Relaxed structures from a DFT study of Si in place of Al paired with C in place of N at the 180° domain wall on (10-10) in wurtzite AlN

They can include metastable forms and reference structures, such as a clean host or a free molecule. Learned potentials proposed many of the starting structures, and made any amorphous part.

The defect with the wall at one place (Al107CN107Si), relaxed in r2SCAN+rVV10:
216
Lattice="9.9454 0 0 0 9.3111 0 -0.0006 1.5534 24.2525" pbc="T T T"
N 2.721 2.242 0.939
Al 4.641 2.242 0.947
N 7.694 2.241 0.939
Al 9.614 2.241 0.947
N 2.721 5.346 0.939
Al 4.641 5.346 0.947
N 7.694 5.346 0.939
Al 9.614 5.346 0.947
N 2.721 8.449 0.939
Al 4.641 8.449 0.947
N 7.694 8.449 0.939
Al 9.614 8.449 0.947
N 0.252 0.69 1.813
Al 2.14 0.69 1.806
N 5.225 0.69 1.813
Al 7.113 0.69 1.805
N 0.252 3.794 1.811
Al 2.14 3.794 1.805
N 5.224 3.794 1.812
Al 7.113 3.794 1.803
N 0.252 6.898 1.813
Al 2.14 6.898 1.806
N 5.225 6.897 1.813
Al 7.113 6.898 1.805
N 2.733 0.69 3.603
Al 4.628 0.69 3.61
N 7.705 0.69 3.601
Al 9.601 0.689 3.611
N 2.733 3.794 3.602
Al 4.627 3.794 3.609
N 7.705 3.794 3.598
Al 9.601 3.794 3.607
N 2.733 6.898 3.603
Al 4.628 6.898 3.61
N 7.706 6.898 3.601
Al 9.601 6.899 3.611
N 0.248 2.243 4.495
Al 2.147 2.242 4.499
N 5.22 2.243 4.498
Al 7.119 2.243 4.495
N 0.248 5.345 4.495
Al 2.147 5.346 4.499
N 5.22 5.345 4.498
Al 7.119 5.345 4.495
N 0.247 8.449 4.501
Al 2.145 8.45 4.501
N 5.221 8.449 4.498
Al 7.121 8.45 4.5
N 2.735 2.243 6.291
Al 4.631 2.242 6.293
N 7.708 2.245 6.285
Al 9.607 2.242 6.289
N 2.735 5.346 6.291
Al 4.631 5.346 6.293
N 7.708 5.343 6.285
Al 9.607 5.346 6.289
N 2.734 8.45 6.292
Al 4.631 8.45 6.292
N 7.711 8.45 6.292
Al 9.611 8.45 6.303
N 0.252 0.699 7.185
Al 2.15 0.69 7.195
N 5.224 0.69 7.182
Al 7.118 0.694 7.179
N 0.249 3.794 7.183
Al 2.147 3.794 7.186
N 5.222 3.794 7.188
Al 7.12 3.794 7.183
N 0.252 6.889 7.185
Al 2.15 6.899 7.195
N 5.224 6.898 7.182
Al 7.118 6.894 7.179
N 2.766 0.691 8.98
Al 4.658 0.686 8.983
N 7.688 0.715 8.969
Al 9.598 0.701 8.987
N 2.737 3.794 8.981
Al 4.631 3.794 8.98
N 7.707 3.794 8.978
Al 9.607 3.794 8.974
N 2.766 6.897 8.98
Al 4.658 6.902 8.983
N 7.688 6.874 8.969
Al 9.598 6.888 8.987
Al 2.146 2.235 9.86
N 5.219 2.248 9.884
Al 7.11 2.248 9.865
N 0.253 2.263 9.874
N 0.253 5.326 9.874
N 5.219 5.341 9.884
Al 7.11 5.34 9.865
Al 2.146 5.354 9.86
Al 2.145 8.45 9.878
N 5.27 8.45 9.888
Al 7.181 8.45 9.856
C 0.205 8.45 9.971
N 2.729 2.233 11.672
Al 4.626 2.239 11.673
N 7.722 2.242 11.666
Al 9.605 2.236 11.653
Al 4.626 5.35 11.673
N 7.722 5.347 11.666
N 2.729 5.356 11.672
Al 9.605 5.352 11.653
N 2.785 8.45 11.682
Al 4.654 8.45 11.67
N 7.793 8.45 11.708
Si 9.592 8.45 11.661
N 0.235 3.794 12.54
Al 2.157 3.795 12.531
N 5.206 3.794 12.538
Al 7.13 3.795 12.531
Al 2.162 6.919 12.524
N 5.234 6.898 12.537
Al 7.143 6.886 12.547
N 0.196 6.98 12.53
N 0.196 9.92 12.53
Al 2.162 9.981 12.524
N 5.234 10.002 12.537
Al 7.144 10.014 12.547
Al 0.335 3.795 14.416
N 2.253 3.795 14.411
Al 5.302 3.795 14.414
N 7.223 3.795 14.412
Al 0.323 6.91 14.428
N 2.235 6.897 14.402
Al 5.311 6.899 14.416
N 7.231 6.898 14.422
Al 0.323 9.991 14.428
N 2.235 10.003 14.402
Al 5.311 10.001 14.416
N 7.231 10.002 14.422
Al 2.831 2.242 15.271
N 4.719 2.24 15.282
Al 7.805 2.246 15.28
N 9.694 2.241 15.279
Al 2.831 5.348 15.271
N 4.719 5.349 15.282
Al 7.805 5.343 15.28
N 9.694 5.348 15.279
Al 2.828 8.45 15.269
N 4.717 8.45 15.281
Al 7.804 8.45 15.287
N 9.69 8.45 15.3
Al 0.347 2.242 17.079
N 2.241 2.242 17.069
Al 5.318 2.243 17.079
N 7.214 2.244 17.075
Al 0.347 5.347 17.079
N 2.241 5.348 17.069
Al 5.318 5.347 17.079
N 7.214 5.346 17.075
Al 0.348 8.45 17.09
N 2.242 8.45 17.069
Al 5.315 8.45 17.08
N 7.21 8.45 17.079
Al 2.828 3.795 17.965
N 4.727 3.795 17.967
Al 7.801 3.795 17.97
N 9.7 3.795 17.966
Al 2.829 6.898 17.967
N 4.727 6.898 17.968
Al 7.8 6.898 17.971
N 9.7 6.897 17.971
Al 2.829 10.002 17.967
N 4.727 10.003 17.968
Al 7.8 10.003 17.971
N 9.7 10.004 17.971
Al 0.343 3.795 19.764
N 2.241 3.795 19.758
Al 5.315 3.795 19.764
N 7.214 3.795 19.761
Al 0.343 6.898 19.767
N 2.241 6.899 19.759
Al 5.315 6.899 19.765
N 7.214 6.898 19.762
Al 0.343 10.003 19.767
N 2.241 10.002 19.759
Al 5.315 10.003 19.765
N 7.214 10.003 19.762
Al 2.833 2.243 20.652
N 4.728 2.243 20.656
Al 7.805 2.243 20.654
N 9.701 2.244 20.657
Al 2.833 5.347 20.652
N 4.728 5.347 20.656
Al 7.805 5.346 20.654
N 9.701 5.346 20.657
Al 2.833 8.451 20.652
N 4.728 8.451 20.656
Al 7.805 8.451 20.654
N 9.701 8.451 20.657
N 2.235 2.243 22.444
N 7.207 2.243 22.445
N 2.235 5.347 22.444
N 7.207 5.347 22.445
N 2.235 8.451 22.444
N 7.207 8.451 22.445
Al 0.347 2.244 22.458
Al 5.319 2.243 22.458
Al 0.347 5.347 22.458
Al 5.319 5.347 22.458
Al 0.347 8.451 22.458
Al 5.319 8.451 22.458
Al 2.818 3.795 23.316
N 4.738 3.795 23.319
Al 7.791 3.795 23.316
N 9.711 3.795 23.319
Al 2.818 6.899 23.315
N 4.738 6.899 23.319
Al 7.791 6.899 23.316
N 9.711 6.899 23.319
Al 2.818 10.003 23.316
N 4.738 10.003 23.319
Al 7.791 10.003 23.316
N 9.711 10.003 23.319

The defect with the wall at one place (Al107CN107Si), relaxed in r2SCAN+rVV10:
216
Lattice="9.9454 0 0 0 9.3111 0 -0.0006 1.5534 24.2525" pbc="T T T"
N 2.721 2.242 0.939
Al 4.641 2.242 0.948
N 7.694 2.241 0.938
Al 9.614 2.241 0.947
N 2.721 5.346 0.939
Al 4.641 5.346 0.947
N 7.694 5.346 0.938
Al 9.614 5.346 0.947
N 2.721 8.449 0.939
Al 4.641 8.449 0.947
N 7.694 8.449 0.939
Al 9.614 8.449 0.947
N 0.252 0.69 1.813
Al 2.14 0.69 1.806
N 5.225 0.69 1.813
Al 7.113 0.69 1.805
N 0.252 3.794 1.811
Al 2.14 3.794 1.805
N 5.225 3.794 1.813
Al 7.113 3.794 1.803
N 0.252 6.898 1.813
Al 2.14 6.898 1.806
N 5.225 6.897 1.813
Al 7.113 6.898 1.805
N 2.733 0.69 3.602
Al 4.628 0.69 3.61
N 7.705 0.69 3.601
Al 9.601 0.689 3.611
N 2.732 3.794 3.602
Al 4.627 3.794 3.609
N 7.705 3.794 3.598
Al 9.601 3.794 3.607
N 2.733 6.898 3.602
Al 4.628 6.898 3.61
N 7.705 6.898 3.601
Al 9.601 6.899 3.611
N 0.248 2.243 4.494
Al 2.146 2.242 4.499
N 5.22 2.242 4.498
Al 7.119 2.243 4.495
N 0.248 5.345 4.494
Al 2.146 5.346 4.499
N 5.22 5.345 4.498
Al 7.119 5.345 4.495
N 0.246 8.449 4.501
Al 2.145 8.449 4.501
N 5.221 8.449 4.498
Al 7.121 8.449 4.5
N 2.735 2.242 6.291
Al 4.631 2.241 6.293
N 7.708 2.245 6.285
Al 9.607 2.242 6.289
N 2.735 5.346 6.291
Al 4.631 5.346 6.293
N 7.708 5.343 6.285
Al 9.607 5.346 6.289
N 2.734 8.449 6.292
Al 4.63 8.45 6.292
N 7.71 8.449 6.292
Al 9.611 8.45 6.303
N 0.251 0.698 7.185
Al 2.15 0.689 7.195
N 5.223 0.69 7.182
Al 7.118 0.694 7.179
N 0.248 3.794 7.182
Al 2.146 3.794 7.186
N 5.222 3.794 7.188
Al 7.12 3.794 7.183
N 0.251 6.89 7.185
Al 2.15 6.899 7.195
N 5.223 6.898 7.182
Al 7.118 6.894 7.179
N 2.765 0.691 8.98
Al 4.657 0.686 8.982
N 7.687 0.714 8.968
Al 9.597 0.7 8.986
N 2.736 3.794 8.981
Al 4.63 3.794 8.979
N 7.706 3.794 8.978
Al 9.605 3.794 8.972
N 2.765 6.897 8.98
Al 4.657 6.902 8.982
N 7.687 6.874 8.968
Al 9.597 6.888 8.986
Al 2.147 2.235 9.864
N 5.219 2.248 9.884
Al 7.112 2.248 9.869
N 0.252 2.263 9.872
N 0.252 5.325 9.872
N 5.219 5.341 9.884
Al 7.112 5.34 9.869
Al 2.147 5.353 9.864
Al 2.146 8.45 9.883
N 5.272 8.45 9.89
Al 7.185 8.45 9.861
C 0.203 8.45 9.973
Al 9.607 2.236 11.646
Al 9.607 5.353 11.647
N 2.72 2.234 11.674
Al 4.629 2.24 11.668
N 7.712 2.241 11.669
Al 4.629 5.349 11.668
N 7.713 5.348 11.67
N 2.721 5.355 11.674
N 2.779 8.45 11.681
Al 4.656 8.45 11.665
N 7.787 8.45 11.711
Si 9.596 8.45 11.661
Al 2.149 6.919 12.546
Al 2.148 9.98 12.546
N 0.243 3.794 12.563
Al 2.14 3.794 12.555
N 5.215 3.794 12.564
Al 7.114 3.794 12.555
N 5.238 6.898 12.567
Al 7.124 6.885 12.572
N 0.21 6.979 12.552
N 0.21 9.921 12.552
N 5.238 10.002 12.567
Al 7.124 10.015 12.572
N 2.731 6.9 14.345
N 2.731 10.001 14.345
N 2.737 3.795 14.35
Al 4.625 3.795 14.361
N 7.707 3.795 14.353
Al 9.595 3.795 14.358
Al 4.625 6.899 14.359
N 7.71 6.898 14.365
Al 9.59 6.91 14.381
Al 4.625 10.001 14.359
N 7.71 10.002 14.365
Al 9.59 9.991 14.381
N 0.236 2.239 15.214
Al 2.157 2.243 15.216
N 5.203 2.241 15.227
Al 7.122 2.246 15.225
Al 2.157 5.346 15.216
N 5.203 5.348 15.227
Al 7.122 5.344 15.225
N 0.236 5.35 15.214
N 0.236 8.45 15.238
Al 2.157 8.45 15.223
N 5.199 8.45 15.229
Al 7.117 8.45 15.228
Al 0.333 2.242 17.1
N 2.251 2.242 17.094
Al 5.302 2.243 17.107
N 7.223 2.244 17.1
Al 0.333 5.348 17.1
N 2.251 5.347 17.094
Al 5.302 5.347 17.107
N 7.223 5.346 17.1
Al 0.336 8.45 17.114
N 2.255 8.45 17.1
Al 5.3 8.45 17.11
N 7.221 8.45 17.102
Al 2.832 3.795 17.96
N 4.72 3.795 17.973
Al 7.806 3.795 17.963
N 9.695 3.795 17.965
Al 2.834 6.897 17.964
N 4.721 6.897 17.975
Al 7.805 6.898 17.964
N 9.694 6.897 17.971
Al 2.834 10.004 17.964
N 4.721 10.003 17.975
Al 7.805 10.002 17.964
N 9.694 10.004 17.971
Al 0.345 3.795 19.767
N 2.242 3.795 19.758
Al 5.318 3.795 19.77
N 7.215 3.795 19.76
Al 0.346 6.897 19.77
N 2.242 6.898 19.76
Al 5.319 6.898 19.772
N 7.215 6.898 19.761
Al 0.346 10.004 19.77
N 2.242 10.003 19.76
Al 5.319 10.003 19.772
N 7.215 10.002 19.761
Al 2.832 2.244 20.651
N 4.729 2.244 20.657
Al 7.805 2.243 20.652
N 9.701 2.244 20.655
Al 2.832 5.346 20.651
N 4.728 5.346 20.657
Al 7.805 5.346 20.652
N 9.701 5.346 20.656
Al 2.832 8.451 20.651
N 4.728 8.45 20.657
Al 7.805 8.451 20.652
N 9.701 8.451 20.655
N 2.235 2.243 22.445
N 7.208 2.243 22.445
N 2.235 5.347 22.445
N 7.208 5.347 22.445
N 2.235 8.451 22.445
N 7.208 8.451 22.445
Al 0.347 2.244 22.458
Al 5.32 2.243 22.459
Al 0.347 5.346 22.458
Al 5.32 5.347 22.459
Al 0.347 8.451 22.458
Al 5.32 8.451 22.459
Al 2.818 3.795 23.316
N 4.738 3.795 23.319
Al 7.791 3.795 23.315
N 9.711 3.795 23.318
Al 2.818 6.899 23.315
N 4.738 6.899 23.319
Al 7.791 6.899 23.315
N 9.711 6.899 23.318
Al 2.818 10.003 23.315
N 4.738 10.003 23.319
Al 7.791 10.003 23.315
N 9.711 10.003 23.318
